Relaxed structures: amorphous SiO2/HfO2 with an oxide layer of 75% Nd and 25% Ac

Each slab has the added oxide between SiO2 below and HfO2 above. Learned potentials melted, quenched and relaxed it. DFT then relaxed only its middle, for up to 12 steps.

A slab (Ac2Hf24Nd6O108Si24), relaxed in r2SCAN:
164
Lattice="10.5 0 0 0 10.5 0 0 0 29" pbc="T T F"
O 10.209 9.089 5.183
O 5.078 9.391 5.248
O 7.659 10.104 5.173
O 9.969 1.146 5.27
O 5.818 1.536 5.288
O 4.571 6.675 5.364
O 2.568 8.235 5.383
O 1.618 2.688 5.533
Si 6.171 0 5.749
O 4.926 4.071 5.735
Si 9.177 10.267 5.703
O 2.42 5.132 5.774
Si 4.148 8.184 5.837
O 7.561 3.459 5.922
Si 1.2 8.951 5.897
O 1.77 10.483 5.909
Si 0.911 1.338 6.039
Si 6.017 2.934 6.127
Si 4.015 5.354 6.152
Si 1.333 4.062 6.368
O 10.188 4.301 6.375
Si 8.727 3.839 7.012
O 0.701 8.116 7.201
O 9.097 10.41 7.343
O 6.209 0.022 7.379
O 4.386 8.223 7.46
O 0.667 1.459 7.639
O 5.759 2.565 7.698
O 4.184 5.686 7.761
O 1.819 3.884 7.889
O 8.077 5.046 7.873
O 8.884 2.545 7.985
Si 9.695 1.157 8.229
Si 5.887 1.155 8.489
Si 4.749 7.035 8.52
O 6.361 6.863 8.73
Si 0.97 7.788 8.736
O 0.674 6.135 8.786
Si 1.465 4.775 9.237
Si 7.342 5.594 9.182
O 4.512 0.717 9.29
O 10.385 8.66 9.529
O 2.297 7.952 9.628
O 9.764 0.7 9.743
O 6.897 1.509 9.707
O 6.577 4.332 9.837
O 4.491 7.268 10.111
O 0.725 3.667 10.182
O 2.674 5.386 10.17
O 8.418 6.219 10.186
O 8.044 9.329 10.496
Si 9.581 9.721 10.454
Si 6.58 2.898 10.646
Si 2.976 6.901 10.724
Nd 5.941 9.224 10.716
Si 4.062 1.391 10.788
O 2.553 1.945 10.913
O 4.985 2.699 10.977
Si 1.329 2.848 11.461
Si 8.811 6.288 11.748
O 4.391 0.167 11.769
O 7.474 2.894 11.919
O 10.238 9.953 11.904
O 9.592 4.904 12.157
O 9.692 7.498 12.188
O 0.341 1.911 12.312
O 2.977 7.133 12.278
O 1.622 4.03 12.6
O 7.379 6.258 12.583
O 5.919 8.499 12.782
Si 0.196 0.483 13.084
Si 0.239 4.647 13.286
Si 6.663 7.339 13.651
O 1.516 10.232 13.675
Ac 3.736 9.333 13.886
Ac 7.369 3.943 14.037
O 0.712 5.991 14.078
Nd 10.197 8.322 14.207
O 9.627 0.342 14.286
Nd 3.34 5.456 14.434
O 9.997 3.818 14.451
O 5.592 6.474 14.472
O 7.808 7.961 14.604
O 4.893 3.7 14.722
O 7.013 1.926 15.256
O 2.877 7.585 15.403
O 4.026 0.627 15.469
Hf 5.143 2.198 15.931
O 1.922 4.435 15.913
Hf 10.464 5.28 15.996
O 9.875 7.157 16.109
O 8.405 4.868 16.314
Nd 8.776 0.872 16.47
Nd 7.642 7.327 16.938
Nd 2.395 0.69 17.208
O 0.192 10.26 17.262
O 3.741 2.652 17.426
Hf 3.298 7.596 17.358
O 4.957 8.636 17.407
O 7.635 9.65 17.428
O 3.664 5.655 17.62
O 1.087 2.493 17.748
O 6.221 2.495 17.727
O 0.868 5.683 17.785
O 6.238 5.702 17.812
Hf 2.312 4.111 17.974
O 8.96 2.633 18.107
Hf 7.565 4.109 18.075
O 2.294 9.087 18.148
O 3.976 0.567 19.048
O 9.328 8.059 18.982
O 8.662 5.396 19.052
Hf 0.476 9.412 19.113
Hf 4.962 2.307 19.294
Hf 4.934 5.655 19.335
Hf 10.454 2.197 19.373
Hf 4.804 9.24 19.393
Hf 7.91 9.552 19.373
O 9.337 0.386 19.506
Hf 10.387 6.127 19.46
O 3.94 7.433 19.518
O 3.762 3.992 19.572
O 1.304 0.677 19.827
O 0.93 4.122 19.806
O 6.544 8.006 19.773
O 6.408 0.412 19.852
O 6.365 4.027 19.852
O 1.169 7.623 19.932
O 5.197 2.367 21.501
O 10.446 2.364 21.497
O 5.2 5.865 21.5
O 10.451 5.867 21.5
O 5.199 9.368 21.501
O 10.449 9.369 21.5
O 2.474 2.366 21.699
O 7.725 2.365 21.696
O 2.478 5.865 21.698
O 7.727 5.866 21.695
O 2.477 9.366 21.698
O 7.726 9.366 21.704
Hf 1.364 0.615 21.983
Hf 6.614 0.616 21.986
Hf 1.364 4.116 21.984
Hf 6.613 4.116 21.983
Hf 1.366 7.616 21.983
Hf 6.615 7.615 21.985
Hf 3.949 2.365 23.088
Hf 9.201 2.364 23.084
Hf 3.952 5.864 23.087
Hf 9.2 5.864 23.085
Hf 3.951 9.366 23.086
Hf 9.204 9.365 23.088
O -0.001 0.617 23.457
O 2.806 0.616 23.51
O 5.247 0.617 23.459
O 8.058 0.618 23.512
O 2.805 4.116 23.512
O 5.247 4.114 23.457
O 8.056 4.116 23.508
O 10.496 4.115 23.454
O 2.807 7.616 23.509
O 5.248 7.614 23.458
O 8.057 7.613 23.511
O 10.498 7.617 23.456

A slab (Ac2Hf24Nd6O108Si24), relaxed in r2SCAN:
164
Lattice="10.5 0 0 0 10.5 0 0 0 30" pbc="T T F"
O 7.376 3.233 5.278
O 6.539 0.26 5.686
Si 7.037 1.801 6.063
O 9.09 5.178 6.178
O 6.461 5.6 6.232
Si 7.638 4.477 6.319
O 8.537 1.467 6.59
O 10.352 9.984 6.647
O 4.227 7.091 6.691
O 5.668 2.308 6.803
O 6.605 8.215 6.75
O 0.634 2.072 6.871
O 10.481 7.232 6.906
Si 6.073 9.755 6.902
O 4.453 9.65 7.039
Si 5.798 6.813 7.061
Si 9.944 0.983 7.177
O 2.06 8.692 7.173
O 3.15 3.108 7.268
O 0.946 4.693 7.279
Si 10.15 5.696 7.303
Si 0.469 8.68 7.423
Si 3.575 8.362 7.509
Si 1.544 3.213 7.609
O 7.687 3.846 7.817
Si 4.573 2.698 7.928
O 6.627 10.364 8.318
O 5.784 6.479 8.668
O 9.738 0.863 8.778
O 5.279 3.87 8.843
O 9.519 5.755 8.796
O 4.537 1.378 8.884
O 0.088 8.867 9.005
O 3.736 7.984 9.098
O 1.504 2.949 9.196
Si 6.876 3.673 9.201
Si 5.978 0.838 9.45
O 6.944 2.144 9.786
Si 4.769 6.963 9.856
Si 10.176 10.182 9.855
Si 9.133 5.463 10.293
O 7.71 4.543 10.353
O 3.946 5.71 10.43
O 0.905 0.099 10.747
Si 1.079 3.471 10.689
O 10.434 4.619 10.735
O 8.875 9.591 10.686
O 5.72 0.085 10.831
O 5.636 7.586 11.044
O 8.92 6.822 11.103
O 2.512 3.777 11.348
Si 8.842 8.343 11.727
O 0.396 2.485 11.839
Si 3.628 4.884 11.787
Si 5.367 0.203 12.424
O 4.856 4.176 12.52
Si 5.978 7.859 12.636
O 7.532 8.389 12.636
Nd 1.846 0.637 12.666
O 10.142 8.558 12.665
O 4.021 1.015 12.768
Nd 6.941 3.166 12.78
O 2.848 5.913 12.786
O 5.126 9.206 13.009
O 6.541 0.994 13.21
Si 0.096 3.124 13.376
O 0.547 4.668 13.363
O 5.754 6.652 13.61
O 9.052 3.05 13.76
Si 1.721 5.63 13.932
Si 0.354 8.43 14.098
O 1.551 9.524 14.212
O 1.036 2.215 14.321
O 1.017 6.998 14.32
O 6.556 3.492 14.916
Nd 4.834 5.096 15.097
O 2.456 4.995 15.175
O 9.945 8.662 15.393
Ac 5.148 1.119 15.63
O 4.03 3.123 16
O 5.959 8.937 16.158
Nd 1.893 3.118 16.443
Ac 8.473 3.326 16.393
O 3.944 6.96 16.647
O 6.526 6.348 16.712
Nd 1.559 9.435 16.66
Nd 8.26 9.391 16.66
Si 5.448 7.585 16.837
O 3.096 0.629 16.878
O 7.219 1.023 16.864
O 10.416 4.752 16.893
O 10.385 0.486 17.009
O 1.511 7.427 18.288
O 8.733 7.416 18.368
O 1.949 4.846 18.511
O 8.416 4.814 18.547
Hf 10.421 5.973 18.473
O 5.394 7.685 18.498
O 1.622 2.177 18.624
O 5.159 2.232 18.586
O 8.727 2.19 18.659
O 5.131 5.085 18.693
Hf 3.393 6.254 18.733
O 5.185 10.262 18.68
O 8.57 10.11 18.805
Hf 6.956 6.213 18.906
O 1.674 10.121 18.866
Hf 10.405 0.944 19.008
Hf 3.449 0.963 18.954
Hf 6.869 1.046 18.982
Hf 5.13 3.641 20.148
O 3.418 7.694 20.146
Hf 1.693 3.595 20.169
Hf 8.68 3.577 20.193
Hf 1.597 8.671 20.227
Hf 8.739 8.682 20.223
Hf 5.213 8.931 20.191
O 10.43 4.964 20.32
O 10.424 7.592 20.343
O 3.412 2.469 20.393
O 6.906 2.505 20.403
O 6.972 7.672 20.374
O 10.437 2.452 20.484
O 3.391 5.023 20.61
O 6.918 5.007 20.623
O 3.495 10.215 20.644
O 10.383 10.151 20.648
O 6.847 10.251 20.654
O 1.67 3.84 22.293
O 5.164 3.841 22.292
O 8.667 3.845 22.287
O 1.664 9.091 22.29
O 5.173 9.092 22.288
O 8.663 9.093 22.291
O 1.666 1.116 22.49
O 5.169 1.116 22.484
O 8.667 1.121 22.475
O 1.669 6.366 22.486
O 5.167 6.368 22.482
O 8.666 6.368 22.483
Hf 3.416 0.003 22.773
Hf 6.919 0.001 22.773
Hf 10.414 0.003 22.774
Hf 3.418 5.251 22.778
Hf 6.916 5.253 22.773
Hf 10.416 5.254 22.773
Hf 1.667 2.589 23.878
Hf 5.169 2.585 23.875
Hf 8.667 2.587 23.869
Hf 1.667 7.837 23.873
Hf 5.168 7.837 23.873
Hf 8.666 7.838 23.874
O 6.915 3.878 24.243
O 10.415 3.881 24.245
O 3.417 9.13 24.242
O 6.916 9.129 24.249
O 10.412 9.13 24.246
O 3.418 1.438 24.301
O 6.921 1.436 24.298
O 10.412 1.439 24.3
O 3.416 3.879 24.252
O 3.419 6.689 24.301
O 6.915 6.687 24.3
O 10.417 6.689 24.299

A slab (Ac2Hf24Nd6O108Si24), relaxed in r2SCAN:
164
Lattice="10.5 0 0 0 10.5 0 0 0 30" pbc="T T F"
O 6.931 1.698 5.35
O 6.355 4.455 5.58
O 7.755 9.486 5.574
O 8.863 3.273 5.699
O 6.727 7.056 5.849
O 9.401 7.14 5.937
Si 7.271 3.165 5.994
Si 6.895 0.259 6.152
O 0.881 2.665 6.187
Si 8.002 7.991 6.236
O 5.298 10.439 6.154
O 4.234 6.1 6.264
Si 5.842 5.8 6.395
O 1.516 6.285 6.403
O 3.029 1.208 6.772
Si 10.006 3.238 6.836
O 3.01 3.944 6.794
Si 10.464 6.344 6.943
Si 2.876 5.554 6.988
Si 2.219 2.569 7.106
O 10.113 4.796 7.282
Si 4.367 0.51 7.357
O 7.133 3.147 7.607
O 7.339 0.576 7.71
O 8.03 8.326 7.82
O 6.109 5.636 7.982
O 9.803 2.257 8.155
O 5.075 1.674 8.26
O 4.183 9.731 8.319
O 10.271 7.116 8.367
Si 6.678 1.872 8.477
O 2.779 5.827 8.587
O 1.797 2.549 8.686
Si 8.895 7.682 9.025
Si 0.364 2.03 9.379
Si 6.36 6.239 9.47
O 5.605 7.727 9.626
O 7.939 6.548 9.688
Si 4.54 8.966 9.68
O 0.209 0.51 9.917
O 6.981 1.625 10.033
Si 2.661 6.676 9.961
O 3.106 8.263 10.017
O 9.378 8.755 10.114
O 5.94 4.997 10.427
O 0.091 2.944 10.684
O 1.244 6.456 10.688
O 4.932 10.257 10.71
O 3.732 5.989 10.933
Si 10.228 9.832 10.992
Si 5.807 1.158 11.092
O 4.866 2.525 11.131
Si 5.546 3.96 11.619
O 1.029 9.359 11.781
O 9.11 10.324 12.117
Si 0.508 3.004 12.26
Si 1.137 6.035 12.259
O 6.896 3.749 12.442
O 6.45 1.007 12.525
O 1.212 4.442 12.462
Si 3.95 6.076 12.525
Nd 2.8 10.416 12.642
O 1.478 1.843 12.808
O 4.506 4.552 12.781
O 10.299 6.649 12.802
O 5.245 6.952 12.9
O 2.493 6.56 13.089
O 7.002 9.009 13.207
O 9.729 2.851 13.266
Hf 7.794 2.251 13.404
Si 8.444 9.691 13.496
O 4.377 9.237 13.685
Si 5.655 8.304 13.795
O 7.963 6.179 13.904
Si 9.345 6.9 14.097
O 9.338 8.54 14.178
O 8.508 0.518 14.486
O 2.412 0.253 14.86
Nd 6.23 5.177 14.862
O 7.123 2.897 15.047
Nd 0.503 1.471 15.1
O 5.916 7.662 15.255
O 10.18 6.401 15.409
O 3.803 5.713 15.609
O 2.483 2.602 16.204
O 5.422 0.528 16.302
Ac 1.975 7.52 16.349
Hf 3.51 0.698 16.517
O 0.416 9.678 16.473
O 7.743 5.178 16.604
O 9.981 3.066 16.662
Nd 7.648 1.406 16.816
Hf 3.236 4.351 16.844
Hf 9.754 5.089 16.94
O 1.359 5.062 17.091
O 7.858 9.595 17.143
Nd 5.726 8.804 17.177
O 3.391 9.379 17.302
O 5.292 3.959 17.362
Hf 9.688 9.207 17.849
O 10.018 7.085 18.186
O 9.525 0.834 18.422
O 3.163 1.393 18.465
Hf 6.874 5.011 18.458
O 6.401 6.928 18.576
O 2.848 7.007 18.591
O 6.367 1.647 18.696
Nd 1.013 2.788 18.75
O 8.899 4.771 18.882
O 3.157 4.116 18.991
Hf 4.748 2.789 19.222
O 0.355 9.359 19.557
O 5.377 9.417 19.646
O 5.869 4.218 19.943
O 0.904 4.724 19.975
Ac 2.814 9.718 19.97
Hf 2.756 5.87 20.147
Hf 9.992 6.158 20.098
O 7.911 9.477 20.239
Hf 9.753 0.324 20.392
Hf 6.546 0.521 20.357
Hf 6.417 7.801 20.372
O 0.939 1.441 20.647
O 4.739 1.53 20.801
O 8.172 6.841 20.791
O 4.553 7.024 20.826
O 1.218 7.07 20.823
O 8.181 1.588 20.852
O 2.889 0.344 22.465
O 6.392 0.344 22.464
O 9.887 0.338 22.462
O 2.883 5.593 22.463
O 6.39 5.595 22.46
O 9.893 5.588 22.461
O 2.89 2.869 22.653
O 6.389 2.87 22.651
O 9.889 2.864 22.657
O 2.889 8.119 22.654
O 6.389 8.121 22.652
O 9.891 8.115 22.654
Hf 1.14 1.75 22.946
Hf 4.639 1.754 22.946
Hf 8.138 1.751 22.947
Hf 1.139 6.999 22.947
Hf 4.638 7.005 22.943
Hf 8.138 7.002 22.942
Hf 2.889 4.337 24.045
Hf 6.389 4.338 24.042
Hf 9.889 4.336 24.045
Hf 2.89 9.586 24.046
Hf 6.39 9.587 24.045
Hf 9.889 9.584 24.045
O 1.137 0.376 24.417
O 4.639 0.378 24.416
O 8.14 0.378 24.421
O 1.137 5.626 24.422
O 4.638 5.629 24.413
O 8.139 5.629 24.413
O 1.14 3.185 24.472
O 4.64 3.188 24.471
O 8.136 3.188 24.472
O 1.14 8.435 24.473
O 4.64 8.437 24.473
O 8.138 8.436 24.468

A slab (Ac2Hf24Nd6O108Si24), relaxed in r2SCAN:
164
Lattice="10.5 0 0 0 10.5 0 0 0 30" pbc="T T F"
O 0.493 5.216 5.362
O 2.573 7.153 5.55
O 10.473 7.84 5.804
O 10.097 2.412 5.965
Si 1.056 6.641 5.987
O 5.292 7.533 6.069
O 3.752 9.564 6.102
O 7.954 8.522 6.215
Si 0.107 3.94 6.354
O 7.368 5.939 6.429
Si 3.743 7.962 6.402
O 5.491 1.182 6.568
Si 6.806 7.455 6.685
O 10.063 10.273 6.692
O 2.925 1.389 6.84
Si 9.496 8.738 6.757
Si 4.159 0.345 6.994
O 8.011 1.134 7.102
Si 9.605 1.288 7.073
O 1.523 3.655 7.058
O 6.892 3.44 7.222
O 9.396 4.462 7.291
Si 6.64 1.864 7.499
Si 7.82 4.749 7.455
O 1.114 6.364 7.579
Si 2.595 2.684 7.731
O 3.295 7.754 7.966
O 3.906 3.559 8.05
O 6.683 7.696 8.297
O 9.544 8.254 8.318
O 5.128 5.672 8.518
O 4.412 10.347 8.53
O 10.08 1.79 8.567
Si 2.109 6.927 8.711
O 7.615 5.301 8.973
O 6.284 1.548 9.065
O 2.072 2.208 9.167
Si 4.027 4.717 9.171
Si 6.416 6.373 9.181
O 2.703 5.622 9.486
Si 5.528 0.244 9.646
Si 0.529 2.379 9.72
O 1.276 7.855 9.724
O 0.027 3.962 9.841
Si 10.118 7.977 9.835
O 9.775 6.381 10.204
Si 9.277 4.883 10.326
O 4.521 4.089 10.552
O 6.222 6.763 10.684
O 9.56 8.935 10.916
O 5.92 10.026 10.922
O 0.366 1.607 11.065
O 8.315 4.35 11.389
Si 4.68 3.945 12.204
Si 5.945 6.673 12.303
O 5.351 2.514 12.507
O 4.544 7.428 12.545
Nd 1.402 5.41 12.563
Si 0.358 1.89 12.694
O 5.803 5.077 12.656
O 0.195 3.472 12.939
O 3.301 4.23 12.925
Nd 8.314 9.38 12.87
O 7.264 7.146 13.055
O 1.861 1.379 13.152
O 3.015 9.47 13.153
O 9.734 0.948 13.314
Nd 8.296 4.971 13.721
O 10.137 6.107 13.692
Si 3.558 8.02 13.723
O 2.28 7.054 13.913
Si 2.494 0.211 14.055
O 7.08 0.346 14.171
Hf 5.574 1.472 14.187
O 9.448 8.924 14.636
O 3.81 0.755 14.9
O 4.367 8.228 15.093
O 1.56 10.324 15.31
Nd 9.797 0.454 15.634
O 5.791 2.691 15.636
Ac 0.309 7.364 15.763
O 8.241 5.046 15.988
O 9.343 2.653 16.199
O 5.317 5.778 16.39
Nd 4.034 3.904 16.729
Si 9.345 4.145 16.815
O 0.181 5.073 16.836
O 2.653 5.899 16.91
Hf 4.125 7.29 16.864
Hf 2.951 0.341 16.994
O 2.383 2.252 17.143
O 8.145 10.314 17.206
O 2.704 8.782 17.283
O 8.425 7.585 17.463
O 10.435 9.335 17.492
Ac 7.056 1.907 17.774
Si 8.87 9.054 17.908
O 4.595 0.637 18.04
Nd 7.017 5.853 18.013
O 8.543 3.981 18.262
O 5.573 3.775 18.47
O 5.335 7.526 18.455
Hf 1.492 5.458 18.579
O 1.725 0.326 18.658
O 0.352 7.147 18.666
O 0.452 3.7 18.831
O 2.985 4.114 19.127
Hf 1.65 8.808 19.122
Hf 1.811 2.242 19.282
O 2.762 6.925 19.443
O 6.705 0.233 19.477
O 8.775 9.063 19.597
O 8.62 1.952 20.017
Hf 4.772 0.295 20.136
O 3.4 9.281 20.098
Hf 9.544 3.795 20.234
O 8.418 5.658 20.172
O 3.456 1.916 20.325
Hf 4.654 3.69 20.273
Hf 9.704 7.143 20.345
Hf 4.507 7.479 20.296
Hf 8.184 0.217 20.681
O 0.462 5.514 20.724
O 5.368 5.588 20.704
O 5.848 2.127 20.842
O 0.553 2.247 20.839
O 0.554 8.797 20.807
O 5.785 9.003 20.898
O 4.466 0.298 22.43
O 9.716 0.295 22.426
O 4.466 3.801 22.433
O 9.718 3.796 22.422
O 4.465 7.298 22.433
O 9.715 7.295 22.423
O 1.746 0.294 22.63
O 6.996 0.294 22.617
O 1.747 3.793 22.627
O 6.996 3.794 22.618
O 1.746 7.296 22.628
O 6.993 7.292 22.625
Hf 0.633 2.044 22.912
Hf 5.881 2.043 22.908
Hf 0.634 5.544 22.908
Hf 5.879 5.542 22.916
Hf 0.632 9.043 22.911
Hf 5.881 9.044 22.91
Hf 3.22 0.294 24.018
Hf 8.467 0.292 24.009
Hf 3.219 3.794 24.019
Hf 8.469 3.791 24.007
Hf 3.219 7.294 24.02
Hf 8.47 7.29 24.009
O 2.073 2.044 24.444
O 4.516 2.047 24.384
O 7.323 2.042 24.431
O 9.764 2.047 24.382
O 2.073 5.545 24.439
O 4.516 5.545 24.394
O 7.324 5.54 24.437
O 9.765 5.541 24.38
O 2.075 9.045 24.443
O 4.518 9.047 24.389
O 7.324 9.045 24.432
O 9.765 9.04 24.383

A slab (Ac2Hf24Nd6O108Si24), relaxed in r2SCAN:
164
Lattice="10.5 0 0 0 10.5 0 0 0 30" pbc="T T F"
O 1.396 0.926 5.478
O 4.021 1.155 5.52
O 2.792 8.955 5.525
O 6.609 2.054 5.674
O 0.823 3.657 5.784
Si 2.76 0.124 5.938
O 9.337 1.757 5.926
O 4.731 3.863 6.048
O 4.261 6.503 5.975
Si 0.438 2.083 6.168
Si 5.057 2.26 6.206
O 1.676 6.366 6.373
Si 2.963 7.455 6.356
O 9.622 5.495 6.585
Si 7.914 2.068 6.679
Si 0.707 5.04 6.722
Si 5.08 5.308 6.773
O 6.716 5.609 6.786
O 8.079 3.522 7.383
Si 8.201 5.135 7.355
O 2.84 0.066 7.558
O 0.707 1.94 7.75
O 5.08 1.998 7.819
O 3.342 8.028 7.833
O 7.493 1.018 7.869
O 5.368 9.921 8.132
O 1.086 4.467 8.234
O 4.499 5.243 8.303
Si 3.788 9.513 8.326
Si 6.01 0.874 8.548
O 8.447 5.785 8.812
Si 0.792 3.009 8.953
O 7.285 8.29 9.345
O 9.839 8.099 9.422
Si 8.457 7.182 9.648
Si 4.5 5.403 9.947
O 1.888 2.367 10.03
O 10.057 2.685 10.001
O 3.666 9.364 9.977
O 0.367 0.116 10.052
O 6.396 0.535 10.067
O 4.763 6.995 10.189
O 5.846 4.573 10.438
Si 7.011 9.554 10.396
Si 9.962 9.353 10.458
Si 0.576 1.575 10.736
O 3.179 5.015 10.809
O 8.504 9.89 10.91
Si 4.473 8.349 11.016
O 8.476 6.764 11.2
O 4.802 2.362 11.489
O 5.957 8.934 11.454
Si 5.876 3.495 11.668
O 0.109 8.751 11.822
O 7.399 3.075 12.151
O 0.863 1.635 12.289
Ac 1.713 6.691 12.365
O 3.772 8.055 12.432
Nd 2.943 3.127 12.549
Si 8.515 6.759 12.83
O 5.299 4.339 12.998
O 9.682 0.25 13.347
O 6.976 6.407 13.285
Si 9.947 9.187 13.298
O 9.783 5.959 13.354
O 8.536 8.339 13.383
O 5.154 0.104 13.702
Si 7.896 2.919 13.696
O 2.152 4.96 13.668
O 9.504 2.756 13.876
Si 0.165 1.51 13.994
Si 6.199 5.169 14.079
Nd 5.717 8.518 14.167
O 0.585 8.602 14.242
O 1.541 2.408 14.393
O 7.179 1.713 14.503
O 7.467 4.251 14.529
Si 5.702 0.965 14.931
O 5.281 5.812 15.161
Nd 0.427 4.484 15.314
O 0.102 0.858 15.525
O 4.608 1.974 15.514
O 1.195 6.578 15.958
O 6.389 10.431 16.016
O 4.726 8.242 16.062
Hf 0.477 8.403 16.285
Nd 3.485 6.379 16.481
Nd 8.504 1.036 16.583
Ac 2.491 1.421 16.572
O 2.208 4.016 16.765
O 9.213 9.201 16.758
O 2.026 9.392 16.831
O 9.492 3.287 16.93
Nd 5.622 9.077 18.024
O 7.192 2.597 18.45
O 0.401 7.835 18.43
O 3.559 7.765 18.442
O 3.712 0.006 18.541
O 7.647 0.011 18.533
O 4.042 5.242 18.535
O 7.543 7.802 18.474
O 7.291 5.125 18.646
Hf 8.969 3.948 18.722
Hf 2.196 4.083 18.749
O 0.326 5.043 18.668
O 0.319 10.376 18.692
O 3.883 2.71 18.815
Hf 9.092 9.028 18.863
Hf 2.114 9.144 18.939
O 1.378 2.349 19.114
Hf 5.635 3.843 19.084
O 9.191 2.39 20.01
Hf 7.382 1.246 20.113
Hf 0.342 6.495 20.141
Hf 3.898 6.623 20.148
Hf 7.356 6.589 20.104
Hf 0.284 1.129 20.205
Hf 4.064 1.145 20.164
O 5.593 7.645 20.161
O 2.06 7.72 20.448
O 9.18 7.664 20.403
O 5.714 2.455 20.521
O 5.663 10.457 20.505
O 2.176 0.067 20.613
O 2.189 5.128 20.562
O 5.603 5.145 20.636
O 9.109 5.15 20.583
O 9.074 10.385 20.64
O 0.383 1.074 22.272
O 3.893 1.074 22.274
O 7.382 1.075 22.275
O 0.387 6.325 22.272
O 3.891 6.323 22.273
O 7.385 6.325 22.273
O 0.387 3.794 22.462
O 3.889 3.793 22.463
O 7.391 3.794 22.465
O 0.383 9.045 22.476
O 3.886 9.045 22.473
O 7.381 9.043 22.474
Hf 2.139 4.908 22.75
Hf 5.639 4.911 22.75
Hf 9.138 4.909 22.752
Hf 2.134 10.156 22.757
Hf 5.634 10.161 22.762
Hf 9.131 10.157 22.759
Hf 0.385 2.321 23.856
Hf 3.887 2.322 23.857
Hf 7.387 2.323 23.859
Hf 0.383 7.568 23.862
Hf 3.885 7.569 23.862
Hf 7.381 7.569 23.863
O 2.135 1.022 24.229
O 5.635 1.026 24.238
O 9.132 1.023 24.231
O 2.134 6.269 24.228
O 5.636 6.271 24.232
O 9.135 6.271 24.23
O 2.136 3.464 24.275
O 5.637 3.469 24.277
O 9.139 3.467 24.281
O 2.135 8.712 24.285
O 5.632 8.716 24.291
O 9.131 8.713 24.286

A slab (Ac2Hf24Nd6O108Si24), relaxed in r2SCAN:
164
Lattice="10.5 0 0 0 10.5 0 0 0 30" pbc="T T F"
O 1.267 0.123 5.487
O 0.49 7.967 5.592
O 6.557 0.323 5.681
O 2.345 2.781 5.659
O 9.202 10.196 5.728
O 3.813 0.568 5.799
O 9.549 5.747 5.98
Si 2.338 1.19 6.117
O 1.743 5.409 6.144
O 5.148 8.707 6.088
Si 0.176 9.542 6.059
O 7.135 4.186 6.305
Si 5.132 10.328 6.344
O 4.388 4.452 6.372
Si 0.481 6.482 6.377
O 7.004 6.656 6.401
Si 2.765 4.144 6.514
Si 7.849 10.387 6.612
Si 8.097 5.47 6.681
Si 6.256 7.944 7.019
Si 5.749 4.013 7.196
O 7.51 8.94 7.283
O 1.971 1.234 7.7
O 5.652 2.505 7.75
O 0.181 9.492 7.673
O 7.8 0.941 7.874
O 5.297 0.058 7.97
O 0.517 6.892 7.951
O 2.685 3.723 8.085
O 8.501 5.274 8.256
O 5.387 7.601 8.35
Si 6.307 1.23 8.521
O 5.978 4.854 8.586
Si 0.326 8.301 8.742
Si 2.272 2.344 8.83
O 0.736 2.563 9.332
Si 7.384 5.165 9.426
O 9.471 8.361 9.603
O 1.625 8.608 9.598
Si 5.435 7.748 10.021
O 6.553 1.491 10.089
O 3.186 1.991 10.1
O 7.777 6.549 10.189
O 6.679 8.78 10.318
O 7.458 3.987 10.514
O 4.006 8.367 10.52
Si 8.191 8.095 10.574
O 9.125 2.087 10.839
Si 0.088 2.737 10.786
Si 2.445 7.986 10.801
Si 7.542 2.451 11.036
O 2.282 6.346 10.964
O 0.215 4.361 11.068
O 5.533 6.519 11.176
Si 2.709 2.281 11.666
Si 1.527 5.065 11.741
O 1.095 1.883 11.785
O 2.688 3.921 11.86
O 8.638 8.649 11.997
O 1.958 8.629 12.2
O 7.068 2.124 12.505
O 3.624 1.434 12.618
Si 6.169 6.083 12.665
O 7.764 5.995 12.875
O 5.502 4.621 13.029
O 1.055 5.73 13.123
Ac 5.636 0.441 13.17
Nd 10.374 9.573 13.165
Nd 3.112 7.178 13.617
O 9.597 3.681 13.691
O 5.5 7.115 13.759
Hf 9.452 5.681 13.887
O 9.472 0.961 14.16
O 10.089 7.573 14.287
Si 5.024 4.183 14.514
O 3.973 9.193 14.587
Si 9.325 2.468 14.698
O 3.544 4.909 14.729
O 5.009 2.611 14.844
O 0.958 9.68 15.315
O 6.624 0.096 15.579
O 8.059 2.859 15.666
O 5.866 4.986 15.683
O 8.626 5.695 15.738
O 2.363 7.296 15.831
O 0.079 2.537 15.874
O 0.696 5.199 16.014
Nd 5.903 7.411 16.162
O 7.96 8.384 16.151
Hf 2.868 9.298 16.18
Hf 2.644 5.35 16.429
Nd 10.268 7.582 16.497
Hf 0.579 0.69 16.616
O 2.715 0.81 16.575
Si 7.734 9.944 16.581
Nd 5.028 1.357 16.747
Hf 7.477 4.367 16.825
O 9.192 0.058 16.868
O 4.425 9.062 17.421
Hf 0.281 3.861 17.468
O 2.396 3.726 17.708
O 6.361 2.902 17.927
O 3.674 6.117 17.945
O 1.227 9.436 17.878
O 6.715 6.048 18.012
O 6.968 9.875 18.057
O 9.022 4.331 18.241
O 0.692 1.978 18.353
O 0.796 5.827 18.553
O 4.214 1.617 19.111
O 9.462 8.136 19.171
Hf 2.342 2.415 19.403
Hf 2.568 5.948 19.627
Hf 0.539 9.434 19.75
Hf 5.848 2.685 19.825
O 4.485 4.288 19.844
Hf 5.697 5.929 19.751
Hf 7.917 9.533 19.767
Ac 4.212 9.56 19.819
O 9.485 0.117 19.938
Nd 9.228 5.952 19.9
O 4.221 7.2 20.134
O 1.972 0.497 20.296
O 1.68 7.747 20.343
O 6.679 0.688 20.36
O 1.819 4.113 20.364
O 7.06 4.341 20.372
O 7.09 7.603 20.364
O 0.349 2.417 21.998
O 5.595 2.423 22.003
O 0.34 5.921 22.002
O 5.592 5.917 21.988
O 0.342 9.412 22.004
O 5.595 9.413 21.997
O 2.873 2.416 22.197
O 8.121 2.42 22.192
O 2.866 5.917 22.19
O 8.12 5.92 22.201
O 2.87 9.415 22.192
O 8.121 9.421 22.204
Hf 1.758 0.666 22.483
Hf 7.008 0.67 22.487
Hf 1.756 4.166 22.481
Hf 7.005 4.17 22.482
Hf 1.752 7.667 22.485
Hf 7.008 7.669 22.482
Hf 4.341 2.417 23.586
Hf 9.592 2.419 23.581
Hf 4.343 5.916 23.573
Hf 9.591 5.918 23.589
Hf 4.341 9.414 23.579
Hf 9.593 9.418 23.591
O 5.634 7.663 23.95
O 0.386 0.668 23.954
O 3.195 0.665 24.01
O 5.634 0.666 23.955
O 8.446 0.675 24.015
O 0.385 4.17 23.954
O 3.194 4.168 24.007
O 5.635 4.173 23.954
O 8.444 4.167 24.011
O 0.385 7.669 23.963
O 3.194 7.666 24.006
O 8.443 7.67 24.016
